Relaxed structures from a DFT study of an O vacancy near the interface of Al2O3 on Si(001)

They can include metastable forms and reference structures, such as a clean host or a free molecule. Learned potentials proposed many of the starting structures, and made any amorphous part.

A periodic cell (Al54H4O92Si104, charge -1, net moment 1 μB), relaxed in r2SCAN:
254
Lattice="10.8885 0 0 0 10.8885 0 0.0498 0.3116 31.9149" pbc="T T T"
O 1.414 4.239 0.035
O 4.015 7.098 0.109
Si 0.204 5.293 0.527
Si 5.089 5.93 0.544
Si 5.986 10.422 0.508
Si 8.346 2.579 0.561
Si 10.673 0.442 0.693
Si 2.535 3.193 0.692
Si 3.022 8.254 0.73
Si 7.719 8.762 0.65
Si 6.844 1.336 1.848
Si 1.356 6.961 1.806
Si 9.539 4.168 1.884
Si 6.785 6.978 1.852
Si 9.474 9.699 1.891
Si 1.412 1.553 1.96
Si 4.082 4.343 1.978
Si 4.292 9.679 2.012
Si 2.823 0.162 3.237
Si 5.494 2.846 3.15
Si 8.184 5.596 3.171
Si 0.017 8.318 3.176
Si 10.876 2.86 3.325
Si 2.686 5.663 3.309
Si 8.189 0.141 3.354
Si 5.525 8.274 3.385
Si 6.833 4.222 4.546
Si 4.137 1.547 4.599
Si 1.364 4.254 4.644
Si 9.54 6.965 4.565
Si 1.399 9.68 4.553
Si 9.547 1.506 4.688
Si 4.084 6.962 4.676
Si 6.865 9.65 4.713
Si 5.473 5.569 5.949
Si 0.057 0.133 5.964
Si 5.476 0.173 5.983
Si 2.754 2.885 5.963
Si 8.172 2.898 5.975
Si 10.893 5.623 5.969
Si 2.731 8.346 5.978
Si 8.232 8.292 6.014
Si 1.4 1.509 7.328
Si 4.115 4.235 7.324
Si 9.541 4.253 7.329
Si 6.831 6.932 7.332
Si 1.382 6.976 7.337
Si 4.101 9.698 7.33
Si 9.594 9.676 7.342
Si 6.831 1.532 7.353
Si 2.75 0.154 8.692
Si 8.221 0.161 8.677
Si 0.018 2.874 8.669
Si 5.461 2.894 8.694
Si 2.76 5.603 8.67
Si 8.195 5.599 8.697
Si 0.045 8.333 8.706
Si 5.47 8.323 8.669
Si 4.103 1.522 10.033
Si 1.38 4.244 10.017
Si 4.12 6.959 10.046
Si 9.553 6.983 10.039
Si 6.853 9.683 10.023
Si 9.559 1.52 10.072
Si 6.837 4.245 10.053
Si 1.398 9.688 10.072
Si 5.516 0.196 11.349
Si 0.038 0.157 11.434
Si 2.71 2.858 11.363
Si 8.165 2.873 11.417
Si 0.03 5.622 11.363
Si 5.529 5.643 11.406
Si 2.747 8.301 11.401
Si 8.198 8.327 11.402
Si 4.135 4.21 12.628
Si 4.17 9.697 12.646
Si 9.524 4.297 12.706
Si 1.376 1.534 12.803
Si 6.826 1.511 12.817
Si 1.364 6.948 12.774
Si 6.894 6.99 12.832
Si 9.544 9.675 12.784
Si 2.81 5.533 13.969
Si 2.837 11.005 14.016
Si 5.408 2.909 14.094
Si 10.807 2.937 14.067
Si 5.53 8.45 14.075
Si 8.202 0.148 14.176
Si 8.261 5.606 14.205
Si 10.858 8.283 14.155
Si 4.139 6.99 15.222
Si 1.439 4.198 15.334
Si 1.426 9.685 15.341
Si 4.109 1.483 15.478
Si 9.444 1.636 15.537
Si 6.779 4.257 15.477
Si 6.835 9.742 15.621
Si 9.579 6.95 15.704
Si 0.464 0.615 16.423
Si 2.17 2.287 16.511
Si 5.654 5.952 16.642
Si 2.67 8.145 16.578
Si 0.535 5.805 16.748
Si 5.899 0.703 16.813
Si 7.574 2.499 16.825
Si 7.929 8.142 17.02
O 1.579 7.025 17.182
O 6.767 6.985 17.346
O 3.595 8.761 17.735
H 4.868 5.391 17.761
H 0.28 0.294 17.882
O 2.214 2.39 18.184
O 0.483 5.025 18.208
O 8.44 8.786 18.416
O 5.699 0.598 18.498
O 7.602 2.771 18.496
Al 1.805 0.884 19.306
Al 1.161 3.613 19.251
Al 7.224 1.129 19.39
O 1.792 10.01 19.44
O 8.899 0.577 19.494
Al 3.482 8.706 19.452
O 2.575 4.694 19.608
Al 1.206 6.068 19.707
O 0.476 2.019 19.768
O 7.869 5.589 19.768
O 5.272 7.715 19.804
O 5.524 4.681 19.864
Al 8.644 9.667 19.943
Al 6.237 6.281 20.026
O 2.233 7.542 20.021
O 10.682 7.19 20.053
Al 7.256 3.778 20.152
Al 4.847 0.678 20.366
O 3.152 1.308 20.388
Al 0.855 8.76 20.394
O 6.204 2.103 20.482
O 4.391 9.852 20.462
O 6.977 10.385 20.503
Al 9.88 1.581 20.591
Al 3.964 4.463 20.62
O 0.335 4.66 20.573
Al 9.075 6.633 20.59
O 10.214 9.659 20.786
O 8.809 2.959 20.94
Al 5.908 8.986 20.9
O 8.095 8.135 21.031
O 4.195 3.19 21.818
O 6.197 6.493 21.82
O 3.44 5.581 21.991
O 10.537 0.93 22.103
Al 3.051 1.827 22.105
O 6.906 4.008 22.064
Al 10.507 4.644 22.143
O 9.074 5.708 22.135
O 1.379 9.173 22.136
O 5.013 0.828 22.228
Al 5.812 2.525 22.329
O 1.693 3.089 22.37
Al 10.665 10.02 22.547
Al 4.72 6.498 22.747
O 6.155 9.17 22.703
Al 8.373 3.097 22.811
Al 8.211 8.416 22.838
O 7.37 1.663 22.972
Al 2.271 4.646 22.958
Al 6.667 10.93 22.975
Al 7.233 5.557 23.082
O 0.805 5.65 23.065
O 9.999 8.26 23.14
O 2.137 0.841 23.25
O 10.126 3.254 23.189
O 3.995 7.986 23.234
Al 0.549 1.961 23.325
O 8.341 10.17 23.306
Al 2.429 8.747 23.433
O 7.665 7.144 23.939
O 5.499 5.582 24.023
Al 0.043 7.013 23.973
O 5.341 2.754 24.137
O 8.036 4.333 24.233
Al 4.963 9.189 24.291
O 10.83 10.626 24.302
O 3.012 4.172 24.47
O 1.48 7.831 24.613
O 5.763 10.8 24.595
O 3.179 9.753 24.732
Al 4.763 4.247 24.791
Al 9.18 10.409 24.872
Al 1.994 0.402 25.013
Al 5.011 1.373 25.153
O 0.978 2.107 25.16
O 10.263 6.137 25.349
O 3.343 1.535 25.634
Al 8.871 5.047 25.571
Al 7.389 7.656 25.625
O 5.697 8.259 25.637
O 8.575 8.985 25.744
Al 2.287 3.128 25.821
O 8.551 0.556 26.199
Al 1.999 8.445 26.233
O 7.706 6.07 26.424
O 1.417 10.218 26.471
O 5.802 1.942 26.639
O 4.504 4.346 26.553
O 1.838 4.882 26.597
O 9.859 4.2 26.795
O 3.459 7.426 26.78
Al 0.268 5.734 26.925
Al 3.384 5.694 27.1
Al 7.33 1.326 27.176
O 0.789 7.509 27.2
Al 5.186 8.095 27.422
Al 8.213 9.717 27.386
O 2.717 2.847 27.719
Al 4.703 2.85 27.738
O 7.213 8.261 27.691
Al 0.386 10.831 27.781
Al 9.647 2.956 27.981
O 9.915 9.697 28.001
O 7.933 2.63 28.151
Al 7.59 6.559 28.158
O 7.044 10.858 28.239
O 10.598 1.504 28.326
O 5.627 6.511 28.261
O 4.667 9.419 28.369
O 9.415 6.864 28.517
Al 10.627 8.105 28.507
O 0.484 5.211 28.688
O 4.396 1.338 28.828
Al 1.879 4.173 28.84
O 3.297 5.249 28.873
Al 2.667 1.518 28.965
O 5.587 3.755 29
O 1.771 10.914 28.961
Al 5.433 10.736 29.137
O 7.938 5.202 29.28
Al 4.987 5.383 29.442
Al 7.279 3.61 29.533
Al 9.784 5.39 29.62
O 9.863 3.494 29.67
O 1.607 2.685 29.878
O 0.552 8.552 29.91
Al 10.817 2.067 30.191
Al 1.371 9.924 30.406
O 5.693 10.894 30.85
O 0.359 0.419 31.036
O 5.527 5.573 31.046
O 7.523 3.15 31.158
O 10.257 6.002 31.165
H 8.182 8.701 31.176
H 3.391 2.884 31.517
O 2.607 9.621 31.515
O 9.77 1.992 31.885

A periodic cell (Al54H4O92Si104), relaxed in r2SCAN:
254
Lattice="10.8885 0 0 0 10.8885 0 0.0498 0.3116 31.9149" pbc="T T T"
O 1.419 4.246 0.026
O 4.017 7.103 0.104
Si 0.206 5.296 0.515
Si 5.089 5.933 0.535
Si 5.987 10.424 0.499
Si 8.348 2.58 0.552
Si 7.721 8.765 0.636
Si 10.671 0.44 0.683
Si 2.539 3.197 0.675
Si 3.023 8.258 0.72
Si 6.843 1.34 1.837
Si 1.356 6.964 1.793
Si 6.788 6.981 1.839
Si 1.415 1.555 1.942
Si 9.542 4.17 1.871
Si 9.472 9.7 1.881
Si 4.081 4.347 1.967
Si 4.293 9.683 2.001
Si 5.493 2.85 3.137
Si 2.824 0.167 3.223
Si 8.187 5.599 3.155
Si 0.017 8.321 3.163
Si 8.187 0.144 3.34
Si 10.88 2.862 3.309
Si 2.686 5.667 3.295
Si 5.527 8.277 3.37
Si 6.833 4.228 4.529
Si 9.54 6.969 4.55
Si 1.398 9.685 4.536
Si 4.136 1.553 4.583
Si 1.364 4.258 4.627
Si 9.547 1.51 4.668
Si 4.084 6.967 4.658
Si 6.864 9.655 4.698
Si 0.054 0.138 5.949
Si 2.753 2.891 5.95
Si 5.472 5.574 5.934
Si 5.474 0.177 5.969
Si 8.173 2.903 5.959
Si 10.893 5.627 5.954
Si 8.231 8.298 6
Si 2.731 8.351 5.962
Si 1.396 1.516 7.311
Si 6.83 1.538 7.335
Si 4.113 4.243 7.309
Si 9.54 4.259 7.313
Si 6.828 6.939 7.316
Si 1.381 6.982 7.32
Si 4.099 9.704 7.314
Si 9.592 9.683 7.326
Si 2.748 0.16 8.679
Si 8.219 0.167 8.666
Si 0.014 2.881 8.658
Si 5.46 2.903 8.681
Si 2.76 5.611 8.661
Si 8.194 5.604 8.685
Si 0.043 8.34 8.693
Si 5.467 8.331 8.659
Si 4.1 1.531 10.017
Si 1.377 4.252 10.004
Si 6.835 4.251 10.041
Si 4.119 6.968 10.036
Si 9.552 6.99 10.025
Si 6.848 9.692 10.012
Si 9.556 1.527 10.059
Si 1.396 9.695 10.058
Si 5.506 0.203 11.344
Si 0.034 0.162 11.425
Si 2.711 2.869 11.358
Si 8.165 2.884 11.412
Si 0.026 5.631 11.357
Si 5.525 5.647 11.402
Si 2.747 8.312 11.399
Si 8.197 8.336 11.396
Si 4.133 4.22 12.629
Si 4.163 9.709 12.648
Si 9.521 4.31 12.701
Si 1.37 1.543 12.79
Si 6.819 1.519 12.804
Si 1.362 6.957 12.768
Si 6.887 6.999 12.824
Si 9.544 9.682 12.778
Si 2.808 5.544 13.98
Si 2.825 11.014 14.027
Si 5.402 2.918 14.1
Si 10.804 2.953 14.068
Si 5.523 8.458 14.077
Si 8.198 0.152 14.167
Si 8.257 5.615 14.208
Si 10.859 8.294 14.163
Si 4.129 7.008 15.232
Si 1.435 4.208 15.341
Si 1.412 9.705 15.358
Si 4.101 1.491 15.486
Si 9.437 1.647 15.521
Si 6.773 4.267 15.482
Si 6.835 9.746 15.615
Si 9.579 6.957 15.705
Si 0.436 0.633 16.433
Si 2.164 2.297 16.537
Si 5.646 5.961 16.649
Si 2.662 8.166 16.601
Si 5.891 0.701 16.821
Si 7.568 2.507 16.834
Si 0.53 5.811 16.765
Si 7.934 8.152 17.021
O 1.571 7.037 17.171
O 6.77 6.996 17.319
H 4.868 5.407 17.777
O 3.6 8.752 17.76
H 0.213 0.327 17.876
O 2.211 2.4 18.201
O 0.487 5.033 18.218
O 8.44 8.791 18.415
O 5.712 0.581 18.493
O 7.599 2.757 18.497
Al 1.794 0.906 19.34
Al 1.154 3.632 19.276
Al 7.225 1.112 19.409
O 1.666 10.071 19.404
O 8.906 0.576 19.491
Al 3.638 8.553 19.469
O 2.577 4.702 19.622
Al 1.211 6.083 19.735
O 0.468 2.047 19.779
O 7.881 5.577 19.774
O 5.307 7.683 19.787
O 5.525 4.662 19.869
Al 8.651 9.669 19.946
O 2.256 7.553 20.015
Al 6.256 6.244 20.056
O 10.691 7.205 20.052
Al 7.26 3.756 20.17
Al 4.849 0.631 20.397
O 3.163 1.282 20.404
Al 0.868 8.798 20.38
O 6.204 2.086 20.489
O 4.415 9.794 20.473
O 6.981 10.376 20.49
Al 9.881 1.577 20.601
Al 3.966 4.451 20.635
O 0.33 4.68 20.585
Al 9.085 6.634 20.598
O 10.191 9.642 20.814
O 8.803 2.949 20.944
Al 5.966 8.951 20.925
O 8.064 8.128 21.033
O 4.2 3.175 21.824
O 6.185 6.494 21.832
O 3.443 5.573 22
O 10.546 0.925 22.106
Al 3.049 1.825 22.115
O 6.904 4.004 22.07
O 9.073 5.71 22.14
O 1.385 9.178 22.131
O 5.027 0.804 22.241
Al 10.508 4.65 22.159
Al 5.815 2.51 22.34
O 1.693 3.091 22.367
Al 10.666 10.013 22.555
O 6.178 9.164 22.721
Al 8.374 3.094 22.823
Al 4.714 6.489 22.774
Al 8.214 8.415 22.855
O 7.375 1.659 22.982
Al 2.269 4.642 22.971
Al 6.676 10.926 23.009
Al 7.232 5.552 23.098
O 0.808 5.65 23.076
O 10 8.253 23.146
O 10.127 3.252 23.189
O 4 7.987 23.234
O 2.139 0.843 23.257
Al 0.552 1.959 23.33
O 8.354 10.171 23.317
Al 2.432 8.752 23.432
O 7.665 7.138 23.947
O 5.503 5.569 24.035
Al 0.047 7.014 23.986
O 5.338 2.74 24.143
O 8.041 4.329 24.238
Al 4.962 9.185 24.304
O 10.841 10.621 24.308
O 3.015 4.162 24.475
O 1.486 7.834 24.614
O 5.768 10.793 24.615
O 3.184 9.756 24.73
Al 4.765 4.233 24.802
Al 9.192 10.405 24.884
Al 1.99 0.398 25.018
Al 5.005 1.363 25.166
O 0.974 2.106 25.162
O 10.263 6.136 25.355
O 3.338 1.53 25.644
Al 8.873 5.044 25.578
Al 7.39 7.652 25.636
O 5.697 8.249 25.641
O 8.579 8.981 25.748
Al 2.282 3.125 25.83
O 8.56 0.554 26.205
Al 1.999 8.439 26.24
O 7.704 6.063 26.428
O 1.418 10.211 26.474
O 5.801 1.937 26.645
O 4.502 4.339 26.561
O 1.837 4.88 26.596
O 9.862 4.197 26.798
O 3.459 7.421 26.782
Al 0.269 5.73 26.931
Al 3.381 5.689 27.103
Al 7.331 1.321 27.176
O 0.791 7.504 27.205
Al 5.184 8.088 27.425
Al 8.215 9.711 27.392
O 2.712 2.845 27.725
Al 4.7 2.845 27.744
O 7.214 8.255 27.691
Al 0.385 10.825 27.779
Al 9.646 2.95 27.978
O 9.917 9.691 28.008
O 7.933 2.625 28.151
Al 7.589 6.553 28.16
O 7.043 10.853 28.239
O 10.6 1.5 28.324
O 5.628 6.506 28.263
O 4.664 9.413 28.37
O 9.415 6.858 28.516
Al 10.628 8.098 28.513
O 0.486 5.205 28.693
O 4.392 1.332 28.829
Al 1.879 4.168 28.848
O 3.296 5.245 28.878
Al 2.664 1.511 28.964
O 5.585 3.748 29.005
O 1.768 10.907 28.96
Al 5.431 10.732 29.131
O 7.937 5.197 29.283
Al 4.987 5.377 29.44
Al 7.279 3.605 29.529
Al 9.782 5.383 29.616
O 9.861 3.487 29.669
O 1.608 2.677 29.887
O 0.551 8.538 29.921
Al 10.817 2.06 30.18
Al 1.368 9.917 30.401
O 5.693 10.894 30.845
O 0.351 0.411 31.031
O 5.529 5.57 31.044
O 7.518 3.146 31.156
O 10.25 6.001 31.162
H 8.186 8.702 31.164
H 3.404 2.892 31.506
O 2.605 9.63 31.515
O 9.77 1.991 31.886

A periodic cell (Al54H4O92Si104), relaxed in r2SCAN:
254
Lattice="10.8885 0 0 0 10.8885 0 0.0498 0.3116 31.9149" pbc="T T T"
O 1.419 4.206 0.065
O 4.002 7.067 0.12
Si 8.353 2.569 0.544
Si 0.219 5.277 0.541
Si 5.085 5.902 0.539
Si 5.984 10.411 0.493
Si 7.71 8.736 0.647
Si 10.681 0.436 0.673
Si 2.536 3.157 0.721
Si 3.018 8.233 0.732
Si 6.847 1.318 1.839
Si 1.36 6.938 1.827
Si 9.537 4.148 1.885
Si 6.776 6.951 1.856
Si 9.475 9.678 1.875
Si 1.401 1.524 1.982
Si 4.085 4.316 1.991
Si 4.292 9.657 2.01
Si 2.811 0.121 3.248
Si 5.487 2.806 3.163
Si 8.171 5.561 3.179
Si 10.889 8.288 3.184
Si 10.86 2.83 3.339
Si 2.683 5.628 3.327
Si 8.18 0.108 3.35
Si 5.512 8.242 3.389
Si 4.124 1.501 4.615
Si 6.825 4.181 4.562
Si 9.525 6.926 4.578
Si 1.385 9.64 4.568
Si 9.533 1.468 4.699
Si 1.353 4.215 4.662
Si 4.078 6.927 4.693
Si 6.854 9.612 4.721
Si 0.035 0.087 5.984
Si 5.452 0.115 6.009
Si 2.735 2.834 5.987
Si 8.156 2.85 6
Si 5.458 5.52 5.971
Si 10.874 5.576 5.993
Si 8.209 8.244 6.035
Si 2.712 8.299 6
Si 4.098 4.182 7.347
Si 1.376 1.456 7.358
Si 6.809 1.475 7.373
Si 9.524 4.202 7.364
Si 1.364 6.927 7.361
Si 6.813 6.875 7.364
Si 4.075 9.637 7.374
Si 9.572 9.624 7.364
Si 2.714 0.095 8.743
Si 8.187 0.093 8.708
Si 5.439 2.834 8.724
Si 10.878 2.812 8.715
Si 2.736 5.543 8.7
Si 8.171 5.536 8.749
Si 5.44 8.245 8.719
Si 0.018 8.276 8.738
Si 4.082 1.465 10.071
Si 9.512 1.451 10.11
Si 1.361 4.187 10.053
Si 6.814 4.162 10.106
Si 4.098 6.863 10.106
Si 9.536 6.927 10.086
Si 1.348 9.626 10.129
Si 6.824 9.609 10.063
Si 5.483 0.119 11.393
Si 2.699 2.811 11.412
Si 10.885 5.545 11.416
Si 2.715 8.224 11.443
Si 8.128 2.784 11.495
Si 5.494 5.52 11.494
Si 8.169 8.259 11.466
Si 10.841 10.971 11.502
Si 4.136 9.619 12.684
Si 1.314 1.498 12.8
Si 4.129 4.076 12.774
Si 9.494 4.218 12.767
Si 1.338 6.871 12.822
Si 6.78 1.397 12.902
Si 6.887 6.877 12.882
Si 9.44 9.629 12.906
Si 2.747 10.949 13.987
Si 10.772 2.865 14.143
Si 2.796 5.467 14.053
Si 5.525 8.363 14.094
Si 10.793 8.2 14.195
Si 5.386 2.715 14.274
Si 8.21 5.461 14.303
Si 8.091 10.975 14.386
Si 4.186 6.917 15.277
Si 1.329 9.679 15.316
Si 1.416 4.145 15.404
Si 3.985 1.23 15.599
Si 6.806 4.018 15.631
Si 9.387 1.629 15.659
Si 9.561 6.859 15.748
Si 6.693 9.557 15.811
Si 0.386 0.569 16.483
Si 2.698 8.223 16.475
Si 2.127 2.212 16.586
Si 5.659 5.765 16.677
Si 0.589 5.844 16.779
O 1.661 7.102 17.137
Si 7.917 7.971 17.114
Si 4.881 10.5 17.176
Si 7.759 2.502 17.274
O 6.804 6.737 17.466
O 3.743 9.137 17.598
H 4.747 5.273 17.731
H 0.192 0.185 17.918
O 2.245 2.326 18.246
O 0.531 5.094 18.232
O 8.24 3.429 18.524
O 8.48 8.677 18.453
O 5.116 0.292 18.691
Al 1.689 0.843 19.318
Al 7.018 0.925 19.275
Al 1.143 3.614 19.253
O 1.784 9.972 19.3
O 5.339 7.776 19.433
Al 3.654 8.524 19.412
O 8.778 0.622 19.615
O 2.587 4.666 19.569
O 0.384 2.035 19.672
O 5.535 4.759 19.795
Al 1.232 6.042 19.757
Al 6.269 6.318 19.772
O 7.936 5.727 19.851
O 2.301 7.504 19.881
Al 8.638 9.672 19.944
Al 7.531 3.861 20.134
O 10.762 7.203 20.137
O 6.532 2.273 20.303
Al 0.909 8.777 20.344
O 6.858 10.2 20.286
Al 4.524 0.262 20.475
O 2.962 1.098 20.53
Al 4.002 4.472 20.543
Al 9.829 1.653 20.603
O 0.375 4.656 20.583
Al 9.139 6.707 20.694
O 10.256 9.685 20.713
O 4.272 9.461 20.775
Al 5.989 8.716 20.979
O 9.065 3.183 21.142
O 8.149 8.2 21.1
O 4.194 3.103 21.629
O 6.047 6.819 21.59
O 3.431 5.554 21.943
O 5.218 0.783 22.018
O 10.622 0.968 22.024
O 6.944 4.107 22.023
Al 2.904 1.94 22.085
Al 5.883 2.533 22.078
Al 10.453 4.485 22.118
O 1.415 9.217 22.087
O 9.106 5.737 22.213
O 1.597 3.125 22.392
Al 10.682 10.07 22.478
Al 4.683 6.544 22.653
O 6.254 9.193 22.75
O 7.396 1.715 22.904
Al 8.372 3.148 22.934
Al 2.213 4.689 22.932
Al 8.226 8.506 22.891
Al 6.702 10.975 22.936
O 0.752 5.648 23.024
Al 7.288 5.601 23.074
O 10.025 8.347 23.151
O 8.397 10.275 23.245
O 2.218 0.896 23.315
O 4.012 8.005 23.264
O 10.115 3.216 23.412
Al 2.463 8.816 23.405
Al 0.482 1.857 23.467
O 5.537 5.615 23.86
Al 0.049 7.032 23.925
O 7.674 7.182 23.924
O 5.334 2.786 23.97
O 10.812 10.836 24.223
O 7.993 4.378 24.28
Al 5.016 9.216 24.28
O 3.036 4.205 24.4
O 5.782 10.864 24.535
O 1.491 7.885 24.561
Al 4.798 4.283 24.665
O 3.235 9.789 24.735
Al 9.197 10.515 24.827
Al 2.167 0.48 25.075
Al 5.112 1.471 25.085
O 1.078 2.104 25.259
O 10.284 6.186 25.334
Al 8.908 5.083 25.575
Al 7.433 7.704 25.629
O 5.744 8.306 25.634
O 3.477 1.62 25.672
O 8.592 9.071 25.672
Al 2.358 3.205 25.815
O 8.597 0.63 26.179
Al 2.039 8.481 26.183
O 7.751 6.118 26.422
O 1.467 10.263 26.435
O 4.542 4.402 26.451
O 1.879 4.939 26.539
O 5.914 2.058 26.558
O 3.503 7.471 26.744
O 9.903 4.248 26.797
Al 0.311 5.777 26.897
Al 3.422 5.739 27.041
Al 7.389 1.398 27.167
O 0.833 7.552 27.163
Al 8.26 9.784 27.339
Al 5.221 8.139 27.405
O 2.784 2.927 27.71
Al 4.761 2.906 27.659
O 7.29 8.313 27.653
Al 0.442 10.886 27.747
O 9.966 9.749 27.941
Al 9.706 3.007 27.988
O 7.995 2.675 28.168
Al 7.647 6.612 28.155
O 7.083 10.913 28.204
O 10.648 1.546 28.328
O 5.694 6.578 28.263
O 4.712 9.456 28.361
O 9.469 6.908 28.513
Al 10.671 8.158 28.462
O 0.542 5.253 28.666
O 4.469 1.386 28.762
Al 1.939 4.224 28.835
O 3.348 5.313 28.822
Al 2.739 1.574 28.931
O 5.632 3.813 28.938
O 1.834 10.97 28.937
Al 5.482 10.78 29.109
O 7.989 5.249 29.285
Al 5.028 5.431 29.407
Al 7.311 3.661 29.521
Al 9.843 5.433 29.611
O 9.932 3.538 29.68
O 1.675 2.727 29.864
O 0.588 8.613 29.866
Al 10.882 2.102 30.175
Al 1.427 9.965 30.375
O 5.702 10.912 30.836
O 0.415 0.455 31.027
O 5.525 5.559 31.036
O 7.538 3.167 31.143
O 10.306 6.022 31.171
H 8.171 8.659 31.177
O 2.614 9.608 31.524
H 3.394 2.827 31.561
O 9.776 1.984 31.878
